Relaxed surfaces of YSc7Au8S16 (R-3m)

Miller indices refer to the conventional cell with roughly a = 7.7 Å, c = 43.9 Å. A slab's termination, or an adsorbate's site, needn't be the most stable one. Unless it was free, the lattice is the bulk crystal's, which may come from another functional.

A (01-12) slab (16 Au, 32 S, 14 Sc and 2 Y atoms), relaxed in r2SCAN with the first 32 atoms held:
64
Lattice="7.6646 0 0 0 15.272 0 0 0 26.2018" pbc="T T F"
S 0 6.359 10.86
S 3.832 6.368 10.863
S 0 14.017 10.867
S 3.832 14.012 10.969
Au 0 8.571 11.433
Au 0 0.939 11.531
Sc 1.916 4.751 11.529
Sc 5.748 4.751 11.529
Au 3.832 8.563 11.527
Sc 1.916 12.387 11.529
Sc 5.748 12.387 11.529
Au 3.832 0.931 11.626
S 0 10.762 12.089
S 0 3.134 12.195
S 3.832 3.143 12.199
S 3.832 10.757 12.191
S 1.917 5.397 14.037
S 5.748 5.397 14.037
S 2.002 13.094 14.003
S 5.662 13.094 14.003
Au 1.997 0.01 14.669
Au 5.668 0.01 14.669
Sc 0 3.789 14.706
Sc 3.832 3.789 14.706
Au 1.997 7.569 14.742
Au 5.668 7.569 14.742
Y 0 11.425 14.706
Sc 3.832 11.425 14.706
S 1.917 2.182 15.375
S 5.748 2.182 15.375
S 2.002 9.757 15.408
S 5.662 9.757 15.408
S 1.797 14.997 7.544
S 5.868 14.997 7.544
S 1.915 7.283 7.683
S 5.749 7.283 7.683
Au 1.815 1.855 8.443
Au 5.85 1.855 8.443
Y 3.832 13.567 8.379
Sc 0 5.876 8.454
Sc 3.832 5.878 8.457
Au 1.847 9.443 8.508
Au 5.818 9.443 8.508
Sc 0 13.54 8.452
S 1.91 4.109 8.967
S 5.754 4.109 8.967
S 1.855 11.72 8.974
S 5.809 11.72 8.974
S 0 4.42 17.265
S 3.832 4.445 17.277
S 3.832 12.063 17.277
S 0 12.037 17.449
Au 0 6.69 17.726
Au 3.832 14.337 17.748
Sc 1.92 2.658 17.783
Sc 5.745 2.658 17.783
Au 3.832 6.719 17.77
Sc 1.935 10.269 17.82
Sc 5.73 10.269 17.82
Au 0 14.325 17.836
S 3.832 1.242 18.534
S 0 1.254 18.545
S 0 8.853 18.526
S 3.832 8.87 18.642

A (01-15) slab (16 Au, 32 S, 14 Sc and 2 Y atoms), relaxed in r2SCAN with the first 28 atoms held:
64
Lattice="7.6646 0 0 3.8323 18.3314 0 0 0 25.9718" pbc="T T F"
S 5.749 11.211 11.546
S 9.58 11.211 11.546
Sc 1.916 0.305 11.616
Sc 5.748 0.305 11.616
S 7.665 2.064 11.56
Sc 3.832 9.471 11.616
Sc 7.665 9.471 11.616
S 3.832 16.918 11.578
S 3.832 2.024 11.654
S 1.916 7.731 11.686
S 5.749 7.731 11.686
S 7.665 16.878 11.672
Au 7.665 3.891 12.943
Au 3.832 3.852 13.029
Au 5.829 13.003 12.96
Au 9.5 13.003 12.96
S 2.002 0.111 14.181
S 5.662 0.111 14.181
S 3.832 9.216 14.198
S 7.665 9.208 14.191
S 3.832 5.728 14.333
S 7.665 5.72 14.327
Sc 1.916 7.468 14.262
Sc 5.748 7.468 14.262
S 5.835 14.825 14.343
S 9.495 14.825 14.343
Y 3.832 16.634 14.262
Sc 7.665 16.634 14.262
S 5.867 4.271 8.614
S 1.812 4.178 8.714
S 7.655 13.304 8.726
S 3.852 13.181 8.807
S 1.867 0.744 8.883
S 3.833 9.917 8.898
S 5.826 0.688 9.074
Sc 7.593 2.484 9.143
Y 3.904 2.55 9.091
S 7.68 9.848 9.055
Sc 5.843 11.592 9.128
Sc 9.496 11.617 9.132
Au 3.79 7.626 9.227
Au 5.754 16.784 9.197
Au 1.902 5.887 10.248
Au 5.764 5.93 10.202
Au 3.892 15.002 10.215
Au 7.61 15.033 10.242
Au 1.855 1.962 15.617
Au 3.764 11.112 15.586
Au 7.73 11.055 15.63
Au 5.809 1.904 15.667
Au 1.976 9.302 16.647
Au 0.066 0.137 16.7
Sc 3.914 5.317 16.747
Sc 7.567 5.346 16.747
S 5.73 7.09 16.816
Sc 5.844 14.467 16.768
Sc 9.472 14.494 16.773
S 7.647 16.251 16.833
S 1.911 7.016 16.992
S 3.809 12.902 17.038
S 1.888 3.746 17.073
S 3.832 16.17 17.092
S 5.761 3.636 17.18
S 7.674 12.771 17.172

A (11-20) slab (24 Au, 48 S, 21 Sc and 3 Y atoms), relaxed in r2SCAN with the first 48 atoms held:
96
Lattice="13.2755 0 0 4.4252 14.6169 0 0 0 26.7969" pbc="T T F"
Sc 0 0 11.482
Y 6.638 0 11.482
S 4.326 1.393 11.482
S 11.063 1.368 11.482
Au 4.332 3.681 11.482
Au 11.063 3.66 11.482
S 4.425 5.963 11.482
S 11.063 5.954 11.482
Sc 2.213 7.308 11.482
Sc 8.85 7.308 11.482
S 6.638 8.663 11.482
S 13.276 8.653 11.482
Au 13.368 10.936 11.482
Au 6.638 10.957 11.482
S 6.638 13.248 11.482
S 13.375 13.223 11.482
S 1.156 1.393 13.312
Au 1.153 3.681 13.318
Au 16.548 10.936 13.318
S 16.545 13.223 13.312
Sc 3.319 0 13.398
Sc 9.957 0 13.398
S 7.744 5.963 13.399
S 14.382 5.963 13.398
Sc 5.531 7.308 13.398
Sc 12.169 7.308 13.398
S 3.319 8.653 13.398
S 9.956 8.653 13.399
S 7.794 1.393 13.485
Au 7.79 3.681 13.479
Au 9.91 10.936 13.479
S 9.907 13.223 13.485
Y 0 0 15.315
Sc 6.638 0 15.315
S 4.425 1.368 15.315
S 10.963 1.393 15.315
Au 4.425 3.66 15.315
Au 10.97 3.681 15.315
S 4.425 5.954 15.315
S 11.062 5.963 15.315
Sc 2.213 7.308 15.315
Sc 8.85 7.308 15.315
S 6.638 8.653 15.315
S 13.275 8.663 15.315
Au 6.731 10.936 15.315
Au 13.275 10.957 15.315
S 6.737 13.223 15.315
S 13.275 13.248 15.315
S 11.048 1.391 7.619
S 6.652 13.226 7.619
S 10.943 6.02 7.67
S 6.757 8.597 7.67
Y 0 0 7.836
Au 10.96 3.703 7.887
Au 6.74 10.914 7.887
Sc 8.85 7.308 8.058
S 7.78 1.371 9.442
S 9.921 13.246 9.442
Sc 9.946 0.275 9.597
S 1.235 1.389 9.636
S 14.38 5.956 9.585
Sc 12.198 7.057 9.619
Sc 5.502 7.56 9.619
S 3.321 8.661 9.585
S 16.466 13.228 9.636
Sc 7.755 14.342 9.597
Au 7.981 3.633 9.713
S 7.641 5.915 9.665
S 10.06 8.702 9.665
Au 9.72 10.984 9.713
Au 14.267 3.682 9.805
Au 3.433 10.934 9.805
Au 7.909 3.607 17.001
Au 9.792 11.01 17.001
Au 14.265 3.679 17.067
S 7.642 5.903 17.136
S 10.058 8.714 17.136
Au 3.436 10.938 17.067
Sc 9.896 0.268 17.21
S 14.371 5.959 17.203
Sc 12.195 7.068 17.179
Sc 5.505 7.549 17.179
S 3.33 8.658 17.203
Sc 7.805 14.349 17.21
S 7.702 1.338 17.262
S 1.302 1.404 17.305
S 16.399 13.213 17.305
S 9.998 13.279 17.262
Sc 8.85 7.308 18.736
Sc 0 0 18.841
Au 11.076 3.693 18.882
Au 6.624 10.924 18.882
S 11.207 1.378 19.09
S 10.94 6.009 19.113
S 6.76 8.608 19.113
S 6.494 13.239 19.09
